Relaxed structures: amorphous Fe60Co26Nb14

A learned potential made each cell by melting and quenching, and DFT then relaxed it at 0 K.

A cell of the glass, with its volume free (26 Co, 60 Fe and 14 Nb atoms), relaxed in r2SCAN:
100
Lattice="10.7846 0 0 0 10.7846 0 0 0 10.7846" pbc="T T T"
Fe 1.522 1.001 0.051
Fe 3.071 4.939 0.089
Fe 9.589 4.904 0.147
Fe 0.135 8.453 0.19
Nb 6.002 9.696 0.162
Fe 8.081 0.861 0.432
Fe 5.598 1.409 0.438
Fe 0.891 6.225 0.625
Fe 3.442 2.31 0.656
Fe 5.33 3.885 0.814
Co 6.471 7.085 0.766
Co 3.587 10.534 0.886
Fe 2.771 8.029 0.996
Nb 1.062 3.497 1.186
Fe 9.32 7.025 1.358
Fe 9.156 3.01 1.496
Fe 1.317 10.048 1.566
Fe 10.558 1.108 1.655
Nb 7.536 5.134 1.955
Fe 4.561 5.953 2.01
Fe 6.869 2.482 2.098
Co 4.931 8.387 2.066
Nb 9.3 9.697 2.136
Co 3.491 3.724 2.461
Fe 2.22 5.728 2.553
Fe 6.271 10.605 2.631
Fe 10.45 5.037 2.664
Fe 7.408 8.172 2.712
Fe 4.681 1.635 2.776
Nb 0.781 7.86 2.814
Fe 2.122 1.575 2.902
Fe 8.479 1.084 3.032
Nb 3.381 9.989 3.425
Fe 10.572 2.518 3.505
Co 5.669 3.982 3.481
Co 6.046 6.521 3.635
Co 8.48 3.549 3.75
Co 1.629 3.854 3.859
Fe 8.997 6.308 3.889
Co 3.457 7.42 3.905
Fe 0.686 10.704 3.928
Co 5.509 8.74 4.392
Co 3.771 5.172 4.462
Fe 7.523 10.075 4.633
Fe 6.654 2.037 4.717
Fe 0.916 6.191 4.807
Fe 3.85 2.668 4.867
Nb 9.951 8.667 4.862
Fe 1.77 8.73 5.094
Fe 5.223 0.082 5.286
Nb 9.501 0.974 5.35
Fe 7.528 7.534 5.31
Fe 10.216 4.226 5.381
Nb 7.178 4.853 5.396
Fe 1.143 2.041 5.49
Fe 2.883 0.494 5.687
Co 5.087 6.838 5.776
Fe 2.134 4.284 6.027
Co 8.489 2.889 6.329
Co 9.413 6.385 6.257
Fe 2.745 6.599 6.389
Fe 0.747 10.37 6.599
Fe 4.705 4.488 6.713
Co 8.764 9.714 6.689
Co 7.1 0.68 6.752
Fe 6.387 8.821 6.785
Nb 3.561 9.031 6.843
Co 5.024 1.796 6.961
Fe 0.607 7.975 7.167
Fe 2.859 2.43 7.294
Fe 0.603 5.647 7.308
Fe 6.749 6.187 7.431
Fe 0.386 3.182 7.597
Fe 6.696 3.301 7.756
Fe 8.543 7.696 7.978
Co 4.44 6.885 8.075
Nb 8.98 4.632 8.182
Fe 5.396 10.289 8.166
Fe 2.904 4.795 8.334
Co 0.828 1.01 8.409
Nb 8.943 1.467 8.386
Fe 10.057 9.516 8.572
Fe 7.686 10.033 8.832
Co 6.433 1.378 9.116
Fe 2.155 6.999 9.096
Fe 6.298 7.905 9.112
Nb 3.638 0.783 9.205
Co 4.646 3.133 9.244
Fe 5.77 5.192 9.39
Co 10.283 6.89 9.381
Nb 1.691 9.531 9.399
Fe 2.052 2.874 9.529
Fe 0.724 4.779 9.53
Co 3.981 8.929 9.564
Co 7.89 6.186 9.973
Fe 10.256 2.555 10.116
Fe 7.534 3.299 10.318
Co 4.381 6.794 10.516
Fe 8.42 8.555 10.518
Co 10.153 10.727 10.466

A cell of the glass, with its volume free (26 Co, 60 Fe and 14 Nb atoms), relaxed in r2SCAN:
100
Lattice="10.7916 0 0 0 10.7916 0 0 0 10.7916" pbc="T T T"
Fe 8.816 10.658 0.002
Fe 10.216 4.784 0.121
Fe 7.303 1.584 0.365
Fe 5.931 4.119 0.405
Fe 1.442 6.76 0.409
Fe 4.525 10.764 0.461
Fe 5.906 8.164 0.717
Fe 1.864 4.484 1.023
Co 0.391 0.443 1.098
Fe 7.602 5.788 1.073
Fe 9.703 7.049 1.186
Fe 5.412 2.12 1.598
Fe 3.727 8.405 1.552
Nb 2.78 2.049 1.658
Co 0.072 3.068 1.802
Nb 6.884 10.249 1.808
Fe 4.033 4.364 1.905
Fe 9.48 9.44 1.998
Fe 2.356 10.41 1.976
Nb 8.37 3.503 2.052
Fe 0.978 8.384 2.072
Fe 9.158 1.025 2.203
Fe 5.476 6.283 2.288
Fe 7.529 7.862 2.595
Fe 2.755 6.473 2.743
Nb 0.184 5.685 2.763
Fe 4.624 0.158 3.002
Co 6.15 4.212 3.207
Co 0.727 1.536 3.275
Co 8.293 5.735 3.418
Fe 6.987 1.591 3.46
Fe 1.99 3.671 3.548
Fe 4.37 2.783 3.678
Co 9.735 7.886 3.68
Fe 5.2 8.313 3.677
Co 2.811 9.042 3.754
Fe 0.396 10.11 3.93
Fe 2.739 0.9 4.259
Fe 4.029 5.236 4.332
Fe 8.747 10.264 4.292
Co 9.457 1.732 4.401
Fe 10.271 3.842 4.357
Fe 1.058 7.629 4.552
Co 6.445 10.248 4.734
Fe 7.677 3.701 4.946
Co 1.696 5.386 5.037
Fe 7.825 8.204 5.031
Nb 6.405 6.279 5.157
Co 4.236 9.998 5.31
Fe 5.354 1.626 5.363
Nb 9.596 5.965 5.602
Co 3.101 3.192 5.719
Nb 3.468 7.354 5.737
Nb 0.894 1.887 5.841
Fe 7.805 1.23 5.87
Fe 1.761 9.711 5.944
Fe 5.321 4.175 6.058
Fe 10.091 8.666 6.166
Fe 5.775 8.671 6.515
Fe 3.349 0.878 6.613
Fe 9.194 3.131 6.733
Co 0.793 4.21 6.705
Fe 7.906 9.884 6.824
Fe 10.046 0.3 6.881
Fe 0.977 6.8 6.995
Fe 3.182 5.065 7.221
Fe 5.849 0.351 7.281
Fe 7.397 5.05 7.326
Fe 6.776 2.744 7.375
Co 3.482 9.248 7.6
Co 4.445 2.608 7.677
Nb 7.906 7.451 7.724
Fe 5.127 6.719 7.803
Fe 1.607 0.362 8.015
Fe 9.898 5.09 8.097
Co 0.767 8.97 8.053
Fe 2.221 2.64 8.231
Co 10.549 2.599 8.515
Fe 8.266 1.121 8.571
Co 2.674 7.149 8.565
Fe 9.299 9.348 8.713
Fe 5.325 4.44 8.755
Fe 4.034 0.397 8.905
Nb 1.474 4.943 9.202
Fe 10.712 7.142 9.324
Nb 6.593 9.884 9.374
Fe 10.734 0.363 9.528
Co 5.763 1.965 9.531
Nb 7.976 3.739 9.58
Co 4.614 8.458 9.58
Co 8.679 6.175 9.717
Fe 6.375 6.373 9.85
Co 3.727 3.218 10.229
Nb 2.277 9.159 10.229
Co 2.355 0.855 10.33
Co 1.046 2.66 10.457
Nb 3.911 6.124 10.684
Co 10.617 8.968 10.72
Co 9.584 2.186 10.76
Fe 8.151 8.285 10.754

A cell of the glass, with its volume free (26 Co, 60 Fe and 14 Nb atoms), relaxed in r2SCAN:
100
Lattice="10.7894 0 0 0 10.7894 0 0 0 10.7894" pbc="T T T"
Fe 4.076 4.544 0.019
Fe 6.713 4.841 0.023
Co 5.596 8.677 0.244
Co 1.311 8.863 0.447
Co 3.213 7.093 0.619
Fe 1.708 0.723 0.736
Fe 3.468 9.634 0.719
Co 0.559 2.873 0.82
Nb 8.668 3.424 0.803
Fe 1.943 4.839 0.755
Fe 8.004 10.655 0.941
Fe 10.441 5.173 1.215
Fe 5.426 3.163 1.334
Co 5.587 6.348 1.274
Nb 9.714 8.033 1.323
Fe 3.022 2.724 1.586
Co 9.852 1.215 1.658
Nb 5.63 0.031 1.845
Fe 8.222 5.979 1.901
Co 1.195 6.946 1.977
Fe 7.088 8.342 2.001
Fe 7.564 1.744 2.496
Fe 0.328 10.26 2.463
Fe 4.527 8.002 2.593
Co 2.353 9.018 2.74
Co 3.22 0.592 2.767
Fe 6.932 4.214 2.808
Nb 4.037 5.015 2.756
Fe 1.053 1.868 2.9
Co 1.353 4.354 3.033
Fe 9.79 3.57 3.244
Fe 10.302 6.064 3.42
Fe 5.336 2.256 3.539
Nb 8.473 10.221 3.467
Fe 6.319 6.427 3.55
Co 2.369 6.821 3.838
Fe 0.124 8.348 3.797
Fe 8.464 7.67 3.926
Fe 3.138 2.72 4.135
Co 9.917 1.326 4.207
Co 6.199 8.7 4.312
Fe 6.176 0.27 4.481
Fe 7.577 2.731 4.603
Fe 8.343 5.2 4.664
Fe 3.945 9.268 4.737
Nb 1.576 0.048 4.864
Fe 5.566 4.425 4.962
Co 4.41 6.772 4.989
Fe 1.026 2.848 5.084
Co 2.842 4.872 5.123
Fe 0.47 5.329 5.439
Fe 3.947 0.871 5.474
Fe 10.077 9.765 5.598
Co 9.583 3.33 5.7
Fe 9.803 7.187 5.826
Nb 1.692 8.061 5.93
Co 7.955 9.074 6.046
Fe 8.206 0.962 6.052
Nb 6.866 6.74 6.183
Fe 5.813 2.151 6.256
Co 10.627 1.172 6.515
Nb 3.541 3.265 6.822
Co 7.293 3.883 6.782
Nb 5.897 10.171 6.867
Fe 4.463 7.955 7.011
Co 4.973 5.307 7.098
Fe 2.776 6.11 7.081
Fe 3.147 9.965 7.094
Fe 2.056 1.278 7.298
Fe 9.207 5.173 7.291
Nb 0.883 3.716 7.467
Fe 0.686 9.991 7.703
Fe 9.342 2.501 7.858
Fe 0.382 6.426 7.962
Fe 8.771 7.662 7.977
Co 7.112 1.582 8.15
Fe 8.895 10.447 8.056
Fe 4.409 1.099 8.238
Co 7.108 5.759 8.484
Fe 6.604 8.39 8.51
Nb 2.368 8.033 8.911
Nb 5.392 3.499 8.952
Co 0.388 1.429 9.068
Fe 8.045 3.739 9.21
Fe 2.454 5.207 9.191
Fe 4.445 9.445 9.158
Fe 10.574 8.404 9.322
Nb 4.922 6.572 9.386
Co 2.385 10.765 9.404
Fe 6.487 10.612 9.606
Fe 2.456 2.71 9.673
Fe 10.731 4.163 9.699
Fe 8.896 1.357 9.937
Fe 9.225 6.013 9.912
Fe 8.376 9.102 10.051
Co 0.805 6.575 10.424
Fe 6.64 1.884 10.638
Co 7.356 7.114 10.579
Fe 10.445 10.416 10.635
Fe 4.181 1.257 10.725

A cell of the glass, with its volume free (26 Co, 60 Fe and 14 Nb atoms), relaxed in r2SCAN:
100
Lattice="10.8035 0 0 0 10.8035 0 0 0 10.8035" pbc="T T T"
Fe 7.329 8.151 0.002
Fe 1.848 2.089 0.206
Fe 7.686 10.477 0.314
Nb 0.153 4.5 0.402
Fe 9.385 6.65 0.408
Co 8.07 1.906 0.759
Fe 1.006 8.174 0.849
Co 2.858 4.046 0.935
Fe 8.234 4.354 0.96
Fe 5.165 9.917 0.987
Fe 4.611 5.605 1.154
Fe 4.222 1.86 1.301
Fe 5.973 3.45 1.393
Fe 9.492 9.025 1.442
Nb 10.604 1.481 1.729
Fe 3.56 7.936 1.653
Nb 2.572 10.486 1.738
Fe 5.901 7.443 1.864
Fe 2.354 5.982 2.229
Co 8.19 6.97 2.335
Fe 6.413 0.874 2.365
Fe 7.259 9.308 2.389
Fe 2.328 2.21 2.698
Fe 0.422 9.844 2.828
Co 7.851 2.868 2.858
Fe 0.866 4.098 2.868
Nb 0.037 6.68 2.922
Co 9.305 4.716 2.973
Fe 8.738 0.381 3.063
Fe 3.966 4.009 3.075
Fe 6.599 5.214 3.206
Fe 4.286 0.929 3.417
Co 2.015 8.2 3.479
Nb 4.646 9.309 3.676
Fe 4.513 6.597 3.843
Fe 5.907 2.726 4.056
Fe 9.764 2.657 4.053
Co 6.848 7.757 4.102
Co 2.113 0.258 4.257
Nb 9.471 8.714 4.353
Fe 10.552 0.402 4.73
Fe 1.18 2.535 4.712
Co 8.743 6.313 4.678
Fe 7.226 10.034 4.73
Nb 2.367 5.245 4.876
Fe 7.817 1.529 5.256
Fe 7.876 4.074 5.257
Co 5.15 4.549 5.292
Fe 10.564 4.662 5.349
Co 5.521 0.635 5.364
Nb 3.602 2.327 5.511
Co 0.428 7.005 5.48
Co 3.011 7.887 5.517
Fe 6.646 6.281 5.788
Co 5.378 8.433 5.969
Nb 1.168 9.364 6.111
Fe 3.765 10.313 6.448
Co 7.834 8.194 6.45
Fe 8.978 10.352 6.456
Co 1.588 1.002 6.575
Fe 4.32 6.363 6.578
Nb 10.13 2.078 6.687
Fe 6.104 2.68 6.753
Fe 1.574 3.559 6.872
Fe 9.169 5.819 6.994
Fe 6.438 10.182 7.109
Fe 3.838 4.151 7.347
Fe 1.667 6.228 7.449
Fe 10.054 8.129 7.358
Co 8.347 3.476 7.529
Co 4.973 1.048 7.993
Nb 6.43 5.029 7.968
Fe 3.551 8.237 8.012
Fe 10.612 4.238 8.194
Fe 6.068 7.707 8.244
Fe 10.612 10.518 8.185
Co 2.973 2.085 8.251
Co 2.354 10.497 8.372
Nb 7.763 1.16 8.558
Fe 8.146 9.466 8.705
Fe 8.296 7.111 8.832
Fe 0.765 1.903 8.913
Co 4.273 5.914 8.91
Fe 1.236 8.444 8.857
Fe 10.761 6.428 9.238
Fe 2.009 4.199 9.26
Fe 5.639 9.903 9.404
Fe 8.753 4.96 9.464
Co 7.055 3.321 9.809
Fe 9.499 2.736 9.887
Nb 4.483 3.494 9.876
Co 9.948 8.725 9.974
Fe 3.615 0.657 10.107
Co 9.691 0.43 10.219
Fe 3.119 9.1 10.323
Nb 2.473 6.492 10.357
Co 4.939 7.674 10.357
Fe 1.014 10.463 10.479
Fe 5.954 1.311 10.567
Co 6.634 5.8 10.619
